Relaxed structures from a DFT study of these cases:
- MoF6 adsorbed on bare W(110)
- the reaction MoF6 → MoF4* + F* + F* (in which further bonds part too) on bare W(110)
- the reaction MoF6 → MoF4* + F* + F* on bare W(110)

They can include metastable forms and reference structures, such as a clean host or a free molecule. Learned potentials proposed many of the starting structures, and made any amorphous part.

A slab (F6MoW64), relaxed in r2SCAN+rVV10 with the first 32 atoms held:
71
Lattice="10.9511 0 0 -3.6504 10.3248 0 0 0 25" pbc="T T F"
W 0.913 1.291 6
W 3.65 1.291 6
W 6.388 1.291 6
W 9.126 1.291 6
W 0 3.872 6
W 2.738 3.872 6
W 5.476 3.872 6
W 8.213 3.872 6
W -0.913 6.453 6
W 1.825 6.453 6
W 4.563 6.453 6
W 7.301 6.453 6
W -1.825 9.034 6
W 0.913 9.034 6
W 3.65 9.034 6
W 6.388 9.034 6
W 0 0 8.235
W 2.738 0 8.235
W 5.476 0 8.235
W 8.213 0 8.235
W -0.913 2.581 8.235
W 1.825 2.581 8.235
W 4.563 2.581 8.235
W 7.301 2.581 8.235
W -1.825 5.162 8.235
W 0.913 5.162 8.235
W 3.65 5.162 8.235
W 6.388 5.162 8.235
W -2.738 7.744 8.235
W 0 7.744 8.235
W 2.738 7.744 8.235
W 5.476 7.744 8.235
W 0.934 1.276 10.479
W 3.663 1.281 10.482
W 6.394 1.299 10.466
W 9.135 1.291 10.473
W 0.003 3.863 10.473
W 2.738 3.872 10.466
W 5.472 3.88 10.473
W 8.213 3.872 10.482
W -0.918 6.445 10.465
W 1.812 6.463 10.481
W 4.542 6.468 10.479
W 7.292 6.453 10.472
W -1.812 9.025 10.48
W 0.913 9.034 10.516
W 3.637 9.043 10.48
W 6.388 9.034 10.464
W 8.25 0.025 12.606
W -0.902 2.574 12.64
W 1.841 2.579 12.626
W 4.575 2.622 12.611
W 7.319 2.607 12.62
W 0.901 5.122 12.611
W 9.107 5.136 12.62
W 3.635 5.164 12.626
W 6.377 5.17 12.64
W 8.177 7.719 12.606
W 5.466 7.759 12.624
W -3.641 10.309 12.624
W 2.717 0.015 12.743
W 5.527 0.072 12.697
W -0.051 7.671 12.697
W 2.758 7.729 12.743
F 5.649 0.18 14.807
F -0.174 7.554 14.806
F 2.494 7.928 14.774
F -0.666 10.14 14.773
Mo 0.912 9.03 15.526
F 1.362 7.906 16.93
F 0.45 10.145 16.933

A slab (F6MoW64), relaxed in r2SCAN+rVV10 with the first 32 atoms held:
71
Lattice="10.9511 0 0 -3.6504 10.3248 0 0 0 25" pbc="T T F"
W 0.913 1.291 6
W 3.65 1.291 6
W 6.388 1.291 6
W 9.126 1.291 6
W 0 3.872 6
W 2.738 3.872 6
W 5.476 3.872 6
W 8.213 3.872 6
W -0.913 6.453 6
W 1.825 6.453 6
W 4.563 6.453 6
W 7.301 6.453 6
W -1.825 9.034 6
W 0.913 9.034 6
W 3.65 9.034 6
W 6.388 9.034 6
W 0 0 8.235
W 2.738 0 8.235
W 5.476 0 8.235
W 8.213 0 8.235
W -0.913 2.581 8.235
W 1.825 2.581 8.235
W 4.563 2.581 8.235
W 7.301 2.581 8.235
W -1.825 5.162 8.235
W 0.913 5.162 8.235
W 3.65 5.162 8.235
W 6.388 5.162 8.235
W -2.738 7.744 8.235
W 0 7.744 8.235
W 2.738 7.744 8.235
W 5.476 7.744 8.235
W 0.907 1.283 10.482
W 3.641 1.294 10.492
W 6.378 1.294 10.47
W 9.119 1.301 10.474
W 2.71 3.832 10.471
W 0.006 3.864 10.493
W 5.479 3.87 10.469
W 8.193 3.884 10.474
W -0.906 6.445 10.47
W 1.822 6.456 10.469
W 4.571 6.464 10.476
W 7.29 6.462 10.487
W -1.813 9.031 10.474
W 0.931 9.02 10.474
W 3.662 9.027 10.487
W 6.395 9.044 10.459
W 0.013 0.018 12.604
W 8.204 0.037 12.618
W 7.253 2.591 12.63
W 10.003 2.559 12.607
W 9.102 5.149 12.62
W 3.68 5.204 12.557
W -2.7 7.747 12.618
W 0.025 7.702 12.63
W -0.922 10.284 12.608
W 1.821 10.298 12.62
W 4.575 2.545 12.678
W 0.874 5.161 12.678
W 5.533 7.826 12.68
W 1.821 2.575 12.768
W 6.397 5.157 12.768
W 2.73 7.75 12.768
F 3.296 2.467 14.32
F 1.225 3.929 14.32
Mo 4.393 6.214 14.739
F 5.559 7.859 14.767
F 6.163 5.262 14.91
F 2.906 7.565 14.911
F 3.482 4.925 15.721

A slab (F6MoW64), relaxed in r2SCAN+rVV10 with the first 32 atoms held:
71
Lattice="10.9511 0 0 -3.6504 10.3248 0 0 0 25" pbc="T T F"
W 0.913 1.291 6
W 3.65 1.291 6
W 6.388 1.291 6
W 9.126 1.291 6
W 0 3.872 6
W 2.738 3.872 6
W 5.476 3.872 6
W 8.213 3.872 6
W -0.913 6.453 6
W 1.825 6.453 6
W 4.563 6.453 6
W 7.301 6.453 6
W -1.825 9.034 6
W 0.913 9.034 6
W 3.65 9.034 6
W 6.388 9.034 6
W 0 0 8.235
W 2.738 0 8.235
W 5.476 0 8.235
W 8.213 0 8.235
W -0.913 2.581 8.235
W 1.825 2.581 8.235
W 4.563 2.581 8.235
W 7.301 2.581 8.235
W -1.825 5.162 8.235
W 0.913 5.162 8.235
W 3.65 5.162 8.235
W 6.388 5.162 8.235
W -2.738 7.744 8.235
W 0 7.744 8.235
W 2.738 7.744 8.235
W 5.476 7.744 8.235
W 0.903 1.299 10.486
W 3.652 1.29 10.466
W 6.4 1.281 10.478
W 9.139 1.281 10.502
W 0.003 3.88 10.468
W 2.741 3.872 10.479
W 5.478 3.87 10.474
W 8.226 3.863 10.478
W 4.564 6.45 10.479
W -0.914 6.456 10.473
W 1.825 6.453 10.48
W 7.302 6.451 10.466
W -1.838 9.043 10.476
W 0.909 9.034 10.473
W 3.644 9.028 10.468
W 6.377 9.04 10.486
W 2.752 0.01 12.622
W 1.846 2.602 12.615
W 4.567 2.58 12.638
W 7.277 2.598 12.608
W -1.822 5.173 12.622
W 0.919 5.175 12.631
W 3.654 5.16 12.643
W 6.391 5.159 12.638
W -0.005 7.747 12.636
W 2.728 7.733 12.631
W 5.463 7.717 12.615
W 8.209 7.726 12.622
W 1.816 10.319 12.622
W -0.91 2.607 12.723
W -3.611 10.297 12.719
W 4.539 10.314 12.723
F 10.876 0.054 14.815
F 8.352 0.229 14.81
F 9.869 2.373 14.81
Mo 9.675 0.902 16.162
F 8.343 1.848 17.004
F 0.153 1.559 17.122
F 5.883 9.655 17.113

A slab (F6MoW64), relaxed in r2SCAN+rVV10 with the first 32 atoms held:
71
Lattice="10.9511 0 0 -3.6504 10.3248 0 0 0 25" pbc="T T F"
W 0.913 1.291 6
W 3.65 1.291 6
W 6.388 1.291 6
W 9.126 1.291 6
W 0 3.872 6
W 2.738 3.872 6
W 5.476 3.872 6
W 8.213 3.872 6
W -0.913 6.453 6
W 1.825 6.453 6
W 4.563 6.453 6
W 7.301 6.453 6
W -1.825 9.034 6
W 0.913 9.034 6
W 3.65 9.034 6
W 6.388 9.034 6
W 0 0 8.235
W 2.738 0 8.235
W 5.476 0 8.235
W 8.213 0 8.235
W -0.913 2.581 8.235
W 1.825 2.581 8.235
W 4.563 2.581 8.235
W 7.301 2.581 8.235
W -1.825 5.162 8.235
W 0.913 5.162 8.235
W 3.65 5.162 8.235
W 6.388 5.162 8.235
W -2.738 7.744 8.235
W 0 7.744 8.235
W 2.738 7.744 8.235
W 5.476 7.744 8.235
W 0.917 1.282 10.473
W 3.65 1.291 10.464
W 6.384 1.3 10.473
W 9.126 1.291 10.481
W -0.007 3.863 10.462
W 2.727 3.882 10.484
W 5.455 3.887 10.48
W 8.204 3.873 10.473
W -0.899 6.446 10.485
W 1.825 6.453 10.507
W 4.549 6.46 10.485
W 7.301 6.453 10.467
W -1.804 9.019 10.48
W 0.924 9.023 10.484
W 3.657 9.043 10.462
W 6.398 9.033 10.473
W 5.484 0.044 12.607
W 8.232 0.027 12.615
W 1.816 2.537 12.607
W 4.545 2.586 12.628
W 7.29 2.59 12.64
W 10.019 2.554 12.615
W 9.09 5.139 12.613
W 6.38 5.176 12.63
W -2.73 7.73 12.629
W 5.511 7.767 12.613
W -3.64 10.316 12.64
W -0.895 10.32 12.627
W 0.863 5.094 12.686
W 3.672 5.148 12.745
W -0.021 7.758 12.744
W 2.787 7.812 12.686
F 0.796 4.914 14.744
F 2.854 7.992 14.744
F 3.363 5.339 14.841
F 0.286 7.567 14.841
Mo 1.824 6.453 15.502
F 0.672 6.098 16.911
F 2.978 6.808 16.911

A slab (F6MoW64), relaxed in r2SCAN+rVV10 with the first 32 atoms held:
71
Lattice="10.9511 0 0 -3.6504 10.3248 0 0 0 25" pbc="T T F"
W 0.913 1.291 6
W 3.65 1.291 6
W 6.388 1.291 6
W 9.126 1.291 6
W 0 3.872 6
W 2.738 3.872 6
W 5.476 3.872 6
W 8.213 3.872 6
W -0.913 6.453 6
W 1.825 6.453 6
W 4.563 6.453 6
W 7.301 6.453 6
W -1.825 9.034 6
W 0.913 9.034 6
W 3.65 9.034 6
W 6.388 9.034 6
W 0 0 8.235
W 2.738 0 8.235
W 5.476 0 8.235
W 8.213 0 8.235
W -0.913 2.581 8.235
W 1.825 2.581 8.235
W 4.563 2.581 8.235
W 7.301 2.581 8.235
W -1.825 5.162 8.235
W 0.913 5.162 8.235
W 3.65 5.162 8.235
W 6.388 5.162 8.235
W -2.738 7.744 8.235
W 0 7.744 8.235
W 2.738 7.744 8.235
W 5.476 7.744 8.235
W 0.921 1.276 10.462
W 3.65 1.29 10.471
W 6.376 1.309 10.473
W 9.124 1.292 10.491
W -0.025 3.841 10.46
W 2.715 3.88 10.48
W 5.45 3.887 10.48
W 8.195 3.876 10.49
W -0.904 6.442 10.487
W 1.825 6.455 10.477
W 4.543 6.468 10.482
W 7.299 6.455 10.47
W -1.802 9.017 10.482
W 0.934 9.027 10.484
W 6.406 9.034 10.467
W 3.667 9.062 10.454
W 0.005 0.001 12.633
W 8.228 0.013 12.594
W 5.473 0.061 12.618
W -0.877 2.52 12.618
W 1.823 2.53 12.613
W 4.566 2.601 12.626
W 6.317 5.199 12.626
W 9.041 5.181 12.632
W -2.724 7.726 12.628
W 5.529 7.764 12.617
W -0.909 10.315 12.627
W 7.245 2.592 12.667
W 0.856 5.083 12.67
W 2.791 7.84 12.694
W 3.593 5.186 12.772
W 0.041 7.725 12.756
F 8.904 3.453 14.112
Mo 1.802 6.447 14.706
F 0.584 4.843 14.784
F 2.98 8.072 14.816
F 3.461 5.278 14.868
F 0.146 7.62 14.854
F 1.793 6.436 16.615

A slab (F6MoW64, net moment 1.7 μB), relaxed in r2SCAN+rVV10 with the first 32 atoms held:
71
Lattice="10.9511 0 0 -3.6504 10.3248 0 0 0 25" pbc="T T F"
W 0.913 1.291 6
W 3.65 1.291 6
W 6.388 1.291 6
W 9.126 1.291 6
W 0 3.872 6
W 2.738 3.872 6
W 5.476 3.872 6
W 8.213 3.872 6
W -0.913 6.453 6
W 1.825 6.453 6
W 4.563 6.453 6
W 7.301 6.453 6
W -1.825 9.034 6
W 0.913 9.034 6
W 3.65 9.034 6
W 6.388 9.034 6
W 0 0 8.235
W 2.738 0 8.235
W 5.476 0 8.235
W 8.213 0 8.235
W -0.913 2.581 8.235
W 1.825 2.581 8.235
W 4.563 2.581 8.235
W 7.301 2.581 8.235
W -1.825 5.162 8.235
W 0.913 5.162 8.235
W 3.65 5.162 8.235
W 6.388 5.162 8.235
W -2.738 7.744 8.235
W 0 7.744 8.235
W 2.738 7.744 8.235
W 5.476 7.744 8.235
W 0.917 1.28 10.471
W 3.65 1.291 10.466
W 6.384 1.301 10.471
W 9.126 1.29 10.479
W -0.008 3.861 10.459
W 2.724 3.883 10.483
W 5.452 3.889 10.482
W 8.202 3.872 10.471
W -0.898 6.443 10.482
W 1.825 6.453 10.507
W 4.548 6.464 10.482
W 7.301 6.453 10.468
W -1.801 9.017 10.482
W 0.926 9.023 10.482
W 3.658 9.045 10.459
W 6.4 9.034 10.471
W 5.485 0.049 12.605
W 8.234 0.028 12.609
W 1.816 2.533 12.605
W 4.547 2.585 12.626
W 7.289 2.591 12.638
W 10.018 2.553 12.609
W 9.089 5.137 12.609
W 6.378 5.175 12.627
W -2.728 7.731 12.627
W 5.513 7.768 12.609
W -3.638 10.315 12.637
W -0.896 10.321 12.625
W 0.861 5.089 12.688
W 2.79 7.817 12.688
W 3.659 5.157 12.772
W -0.009 7.75 12.771
F 0.769 4.838 14.72
F 2.883 8.068 14.72
F 3.458 5.255 14.829
F 0.193 7.654 14.829
Mo 1.825 6.453 15.401
F 0.649 6.087 16.808
F 2.999 6.822 16.81

A slab (F6MoW64, net moment 0.8 μB), relaxed in r2SCAN+rVV10 with the first 32 atoms held:
71
Lattice="10.9511 0 0 -3.6504 10.3248 0 0 0 25" pbc="T T F"
W 0.913 1.291 6
W 3.65 1.291 6
W 6.388 1.291 6
W 9.126 1.291 6
W 0 3.872 6
W 2.738 3.872 6
W 5.476 3.872 6
W 8.213 3.872 6
W -0.913 6.453 6
W 1.825 6.453 6
W 4.563 6.453 6
W 7.301 6.453 6
W -1.825 9.034 6
W 0.913 9.034 6
W 3.65 9.034 6
W 6.388 9.034 6
W 0 0 8.235
W 2.738 0 8.235
W 5.476 0 8.235
W 8.213 0 8.235
W -0.913 2.581 8.235
W 1.825 2.581 8.235
W 4.563 2.581 8.235
W 7.301 2.581 8.235
W -1.825 5.162 8.235
W 0.913 5.162 8.235
W 3.65 5.162 8.235
W 6.388 5.162 8.235
W -2.738 7.744 8.235
W 0 7.744 8.235
W 2.738 7.744 8.235
W 5.476 7.744 8.235
W 0.897 1.268 10.444
W 9.11 1.293 10.448
W 3.631 1.301 10.485
W 6.365 1.304 10.477
W 0.011 3.868 10.487
W 2.731 3.871 10.485
W 5.447 3.885 10.485
W 8.214 3.883 10.477
W -0.893 6.441 10.493
W 1.848 6.44 10.49
W 4.587 6.477 10.455
W 7.319 6.452 10.507
W -1.805 9.024 10.461
W 0.919 9.032 10.471
W 3.652 9.037 10.467
W 6.393 9.026 10.486
W -0.012 0.031 12.561
W 5.461 0.001 12.628
W 8.222 -0.001 12.626
W 7.277 2.526 12.593
W 9.966 2.566 12.601
W 6.409 5.123 12.633
W 0.009 7.738 12.626
W 2.759 7.791 12.616
W -0.9 10.278 12.607
W 1.76 2.482 12.696
W -1.796 5.115 12.697
W 3.726 5.252 12.69
W -2.677 7.803 12.675
W 5.482 7.802 12.653
W 4.528 2.578 12.75
W 0.902 5.165 12.767
F 7.747 5.172 14.281
F 6.871 7.63 14.252
Mo 2.739 3.875 14.655
F 1.552 2.247 14.826
F 3.939 5.494 14.824
F 4.388 2.707 14.882
F 1.09 5.037 14.893

A slab (F6MoW64), relaxed in r2SCAN+rVV10 with the first 32 atoms held:
71
Lattice="10.9511 0 0 -3.6504 10.3248 0 0 0 25" pbc="T T F"
W 0.913 1.291 6
W 3.65 1.291 6
W 6.388 1.291 6
W 9.126 1.291 6
W 0 3.872 6
W 2.738 3.872 6
W 5.475 3.872 6
W 8.213 3.872 6
W -0.913 6.453 6
W 1.825 6.453 6
W 4.563 6.453 6
W 7.301 6.453 6
W -1.825 9.034 6
W 0.913 9.034 6
W 3.65 9.034 6
W 6.388 9.034 6
W 0 0 8.235
W 2.738 0 8.235
W 5.476 0 8.235
W 8.213 0 8.235
W -0.913 2.581 8.235
W 1.825 2.581 8.235
W 4.563 2.581 8.235
W 7.301 2.581 8.235
W -1.825 5.162 8.235
W 0.913 5.162 8.235
W 3.65 5.162 8.235
W 6.388 5.162 8.235
W -2.738 7.744 8.235
W 0 7.744 8.235
W 2.738 7.744 8.235
W 5.475 7.744 8.235
W 0.891 1.251 10.446
W 3.648 1.285 10.477
W 6.374 1.302 10.496
W 9.111 1.29 10.476
W 0.002 3.864 10.454
W 2.74 3.884 10.471
W 5.468 3.877 10.512
W 8.198 3.871 10.49
W -0.886 6.439 10.474
W 1.841 6.441 10.485
W 4.579 6.461 10.463
W 7.309 6.459 10.472
W -1.823 9.033 10.489
W 0.908 9.037 10.475
W 3.647 9.045 10.473
W 6.376 9.033 10.485
W 8.219 0.031 12.638
W -0.915 2.593 12.612
W 1.808 2.601 12.571
W -1.755 5.164 12.596
W 0.009 7.736 12.626
W 8.22 7.687 12.601
W 2.745 7.788 12.615
W 5.493 7.755 12.609
W 1.796 10.322 12.634
W 10.93 0.025 12.679
W 4.498 2.544 12.736
W 7.322 2.577 12.701
W 3.701 5.235 12.679
W 6.398 5.193 12.683
W -0.913 10.271 12.675
W 0.918 5.165 12.778
F 6.796 3.908 14.294
F -2.312 10.25 14.288
Mo 2.57 3.626 14.733
F 3.761 5.253 14.765
F 4.343 2.652 14.87
F 1.097 4.997 14.918
F 1.675 2.345 15.751

A slab (F6MoW64), relaxed in r2SCAN+rVV10 with the first 32 atoms held:
71
Lattice="10.9511 0 0 -3.6504 10.3248 0 0 0 25" pbc="T T F"
W 0.913 1.291 6
W 3.65 1.291 6
W 6.388 1.291 6
W 9.126 1.291 6
W 0 3.872 6
W 2.738 3.872 6
W 5.476 3.872 6
W 8.213 3.872 6
W -0.913 6.453 6
W 1.825 6.453 6
W 4.563 6.453 6
W 7.301 6.453 6
W -1.825 9.034 6
W 0.913 9.034 6
W 3.65 9.034 6
W 6.388 9.034 6
W 0 0 8.235
W 2.738 0 8.235
W 5.476 0 8.235
W 8.213 0 8.235
W -0.913 2.581 8.235
W 1.825 2.581 8.235
W 4.563 2.581 8.235
W 7.301 2.581 8.235
W -1.825 5.162 8.235
W 0.913 5.162 8.235
W 3.65 5.162 8.235
W 6.388 5.162 8.235
W -2.738 7.744 8.235
W 0 7.744 8.235
W 2.738 7.744 8.235
W 5.476 7.744 8.235
W 0.908 1.277 10.474
W 3.642 1.278 10.467
W 6.358 1.306 10.485
W 9.116 1.3 10.468
W 2.736 3.822 10.468
W 0.002 3.869 10.484
W 5.471 3.875 10.47
W 8.196 3.887 10.472
W -0.902 6.447 10.474
W 1.827 6.449 10.482
W 4.569 6.465 10.475
W 7.29 6.464 10.484
W -1.814 9.026 10.473
W 0.931 9.018 10.485
W 3.66 9.028 10.484
W 6.395 9.046 10.457
W 0.013 0.018 12.6
W 2.738 0.004 12.614
W 8.205 0.035 12.615
W 7.294 2.598 12.611
W 9.984 2.568 12.609
W 3.685 5.184 12.568
W 9.121 5.156 12.623
W 0.022 7.706 12.634
W -2.691 7.75 12.614
W 1.821 10.305 12.615
W 1.837 2.552 12.666
W 0.877 5.142 12.679
W 6.414 5.171 12.746
W 5.526 7.832 12.676
W 2.735 7.753 12.774
W 4.554 2.579 12.866
F 1.383 3.821 14.279
F 4.651 2.59 14.743
Mo 4.391 6.199 14.741
F 5.566 7.839 14.758
F 6.16 5.252 14.895
F 2.919 7.573 14.91
F 3.448 4.962 15.752

A slab (F6MoW64, net moment 0.7 μB), relaxed in r2SCAN+rVV10 with the first 32 atoms held:
71
Lattice="10.9511 0 0 -3.6504 10.3248 0 0 0 25" pbc="T T F"
W 0.913 1.291 6
W 3.65 1.291 6
W 6.388 1.291 6
W 9.126 1.291 6
W 0 3.872 6
W 2.738 3.872 6
W 5.476 3.872 6
W 8.213 3.872 6
W -0.913 6.453 6
W 1.825 6.453 6
W 4.563 6.453 6
W 7.301 6.453 6
W -1.825 9.034 6
W 0.913 9.034 6
W 3.65 9.034 6
W 6.388 9.034 6
W 0 0 8.235
W 2.738 0 8.235
W 5.476 0 8.235
W 8.213 0 8.235
W -0.913 2.581 8.235
W 1.825 2.581 8.235
W 4.563 2.581 8.235
W 7.301 2.581 8.235
W -1.825 5.162 8.235
W 0.913 5.162 8.235
W 3.65 5.162 8.235
W 6.388 5.162 8.235
W -2.738 7.744 8.235
W 0 7.744 8.235
W 2.738 7.744 8.235
W 5.476 7.744 8.235
W 6.405 9.065 10.449
W 0.906 1.296 10.491
W 3.65 1.275 10.456
W 6.38 1.301 10.488
W 9.106 1.318 10.472
W 2.721 3.834 10.46
W -0.015 3.875 10.487
W 5.46 3.878 10.511
W 8.191 3.883 10.487
W 1.837 6.438 10.492
W -0.91 6.456 10.467
W 4.559 6.456 10.472
W 7.283 6.474 10.477
W -1.811 9.035 10.466
W 0.935 9.016 10.48
W 3.672 9.024 10.474
W 0.004 0.015 12.588
W 8.202 0.051 12.608
W 1.879 2.516 12.618
W 0.838 5.172 12.632
W 9.07 5.211 12.62
W 0.009 7.714 12.628
W -2.689 7.767 12.61
W -0.916 10.32 12.622
W 1.829 10.254 12.595
W 4.521 2.547 12.675
W 7.322 2.571 12.693
W 9.959 2.61 12.672
W 3.594 5.088 12.676
W 6.387 5.259 12.732
W 5.523 7.853 12.69
W 2.761 7.734 12.754
F 0.685 3.421 14.109
F 5.877 2.629 14.271
Mo 4.557 6.437 14.65
F 3.373 4.799 14.805
F 5.71 8.087 14.827
F 6.228 5.286 14.854
F 2.908 7.596 14.892
